Relaxed structures from a DFT study of SiCl2CH3 adsorbed on Ru(0001)

They can include metastable forms and reference structures, such as a clean host or a free molecule. Learned potentials proposed many of the starting structures, and made any amorphous part.

A slab (CCl2H3Ru64Si), relaxed in rev-vdW-DF2 with the first 32 atoms held:
71
Lattice="10.8425 0 0 -5.4212 9.3898 0 0 0 25" pbc="T T F"
Ru 0 1.565 6
Ru 2.711 1.565 6
Ru 5.421 1.565 6
Ru 8.132 1.565 6
Ru -1.355 3.912 6
Ru 1.355 3.912 6
Ru 4.066 3.912 6
Ru 6.777 3.912 6
Ru -2.711 6.26 6
Ru 0 6.26 6
Ru 2.711 6.26 6
Ru 5.421 6.26 6
Ru -4.066 8.607 6
Ru -1.355 8.607 6
Ru 1.355 8.607 6
Ru 4.066 8.607 6
Ru 1.355 0.783 8.138
Ru 4.066 0.783 8.138
Ru 6.777 0.783 8.138
Ru 9.487 0.783 8.138
Ru 0 3.13 8.138
Ru 2.711 3.13 8.138
Ru 5.421 3.13 8.138
Ru 8.132 3.13 8.138
Ru -1.355 5.477 8.138
Ru 1.355 5.477 8.138
Ru 4.066 5.477 8.138
Ru 6.777 5.477 8.138
Ru -2.711 7.825 8.138
Ru 0 7.825 8.138
Ru 2.711 7.825 8.138
Ru 5.421 7.825 8.138
Ru 0.018 6.264 10.239
Ru 0.007 1.564 10.269
Ru 2.715 1.56 10.268
Ru 5.429 1.566 10.268
Ru 8.134 1.555 10.27
Ru -1.349 3.903 10.259
Ru 1.354 3.908 10.273
Ru 4.078 3.906 10.268
Ru 6.785 3.91 10.289
Ru -2.708 6.259 10.259
Ru 2.721 6.252 10.277
Ru 5.419 6.254 10.271
Ru -4.056 8.602 10.269
Ru -1.352 8.597 10.272
Ru 1.36 8.607 10.275
Ru 4.078 8.607 10.284
Ru 1.355 0.78 12.33
Ru 4.067 0.784 12.333
Ru 6.76 0.753 12.327
Ru 9.497 0.756 12.324
Ru 0.038 3.13 12.331
Ru 2.715 3.126 12.333
Ru 5.393 3.107 12.327
Ru 1.361 5.473 12.327
Ru 4.038 5.472 12.326
Ru 0.003 7.828 12.329
Ru 2.717 7.823 12.332
Ru 5.407 7.84 12.323
Ru -2.688 7.853 12.331
Ru 8.144 3.089 12.365
Ru -1.336 5.484 12.358
Ru 6.752 5.502 12.366
Si -1.953 5.127 14.548
Cl 8.43 2.975 14.868
Cl 6.793 5.792 14.871
H -0.133 5.152 16.201
C -1.138 5.598 16.166
H -1.034 6.693 16.205
H -1.724 5.254 17.029

A slab (CCl2H3Ru64Si), relaxed in rev-vdW-DF2 with the first 32 atoms held:
71
Lattice="10.8425 0 0 -5.4212 9.3898 0 0 0 25" pbc="T T F"
Ru 0 1.565 6
Ru 2.711 1.565 6
Ru 5.421 1.565 6
Ru 8.132 1.565 6
Ru -1.355 3.912 6
Ru 1.355 3.912 6
Ru 4.066 3.912 6
Ru 6.777 3.912 6
Ru -2.711 6.26 6
Ru 0 6.26 6
Ru 2.711 6.26 6
Ru 5.421 6.26 6
Ru -4.066 8.607 6
Ru -1.355 8.607 6
Ru 1.355 8.607 6
Ru 4.066 8.607 6
Ru 1.355 0.783 8.138
Ru 4.066 0.783 8.138
Ru 6.777 0.783 8.138
Ru 9.487 0.783 8.138
Ru 0 3.13 8.138
Ru 2.711 3.13 8.138
Ru 5.421 3.13 8.138
Ru 8.132 3.13 8.138
Ru -1.355 5.477 8.138
Ru 1.355 5.477 8.138
Ru 4.066 5.477 8.138
Ru 6.777 5.477 8.138
Ru -2.711 7.825 8.138
Ru 0 7.825 8.138
Ru 2.711 7.825 8.138
Ru 5.421 7.825 8.138
Ru -1.34 3.913 10.245
Ru 6.775 3.914 10.243
Ru 0.003 1.564 10.269
Ru 2.717 1.557 10.277
Ru 5.43 1.563 10.269
Ru 8.138 1.558 10.277
Ru 1.366 3.907 10.274
Ru 4.069 3.907 10.275
Ru -2.704 6.252 10.262
Ru 0.004 6.259 10.278
Ru 2.718 6.261 10.276
Ru 5.431 6.26 10.279
Ru -4.061 8.602 10.263
Ru -1.346 8.601 10.263
Ru 1.363 8.601 10.276
Ru 4.071 8.602 10.277
Ru 1.382 0.781 12.32
Ru 4.045 0.78 12.321
Ru 2.715 3.123 12.33
Ru 0.025 3.155 12.323
Ru 5.407 3.153 12.323
Ru -1.353 5.478 12.331
Ru 1.359 5.479 12.335
Ru 4.071 5.48 12.333
Ru 6.782 5.477 12.331
Ru -2.71 7.823 12.334
Ru -0.01 7.793 12.327
Ru 2.712 7.782 12.331
Ru 5.437 7.794 12.326
Ru 6.743 0.766 12.371
Ru 9.527 0.767 12.371
Ru 8.136 3.142 12.361
Si 8.144 2.416 14.55
Cl 6.515 0.942 14.878
Cl 9.761 0.924 14.873
C 8.157 3.354 16.17
H -1.787 3.988 16.205
H 7.271 4.005 16.213
H 8.154 2.673 17.032

A slab (CCl2H3Ru64Si), relaxed in rev-vdW-DF2 with the first 32 atoms held:
71
Lattice="10.8425 0 0 -5.4212 9.3898 0 0 0 25" pbc="T T F"
Ru 0 1.565 6
Ru 2.711 1.565 6
Ru 5.421 1.565 6
Ru 8.132 1.565 6
Ru -1.355 3.912 6
Ru 1.355 3.912 6
Ru 4.066 3.912 6
Ru 6.777 3.912 6
Ru -2.711 6.26 6
Ru 0 6.26 6
Ru 2.711 6.26 6
Ru 5.421 6.26 6
Ru -4.066 8.607 6
Ru -1.355 8.607 6
Ru 1.355 8.607 6
Ru 4.066 8.607 6
Ru 1.355 0.783 8.138
Ru 4.066 0.783 8.138
Ru 6.777 0.783 8.138
Ru 9.487 0.783 8.138
Ru 0 3.13 8.138
Ru 2.711 3.13 8.138
Ru 5.421 3.13 8.138
Ru 8.132 3.13 8.138
Ru -1.355 5.477 8.138
Ru 1.355 5.477 8.138
Ru 4.066 5.477 8.138
Ru 6.777 5.477 8.138
Ru -2.711 7.825 8.138
Ru 0 7.825 8.138
Ru 2.711 7.825 8.138
Ru 5.421 7.825 8.138
Ru -2.717 6.263 10.238
Ru 0.011 1.555 10.271
Ru 2.717 1.567 10.267
Ru 5.43 1.56 10.269
Ru 8.139 1.564 10.267
Ru -1.348 3.904 10.26
Ru 1.359 3.911 10.288
Ru 4.067 3.906 10.267
Ru 6.791 3.909 10.273
Ru 0.011 6.258 10.26
Ru 2.725 6.255 10.272
Ru 5.425 6.251 10.276
Ru -4.057 8.608 10.276
Ru -1.345 8.597 10.273
Ru 1.36 8.601 10.267
Ru 4.068 8.606 10.283
Ru 1.377 0.756 12.326
Ru 4.069 0.785 12.334
Ru 6.781 0.78 12.33
Ru 9.483 0.754 12.325
Ru 2.747 3.109 12.326
Ru 5.42 3.126 12.334
Ru 8.102 3.127 12.33
Ru 4.101 5.472 12.326
Ru 6.777 5.473 12.328
Ru -2.707 7.826 12.328
Ru 2.733 7.842 12.325
Ru 5.424 7.823 12.331
Ru -0.012 7.852 12.33
Ru -0.005 3.089 12.367
Ru -1.368 5.485 12.358
Ru 1.388 5.502 12.367
Si -0.748 5.128 14.547
Cl -0.287 2.977 14.87
Cl 1.348 5.793 14.871
H -2.572 5.162 16.195
C -1.564 5.601 16.164
H -1.66 6.696 16.206
H -0.983 5.249 17.029
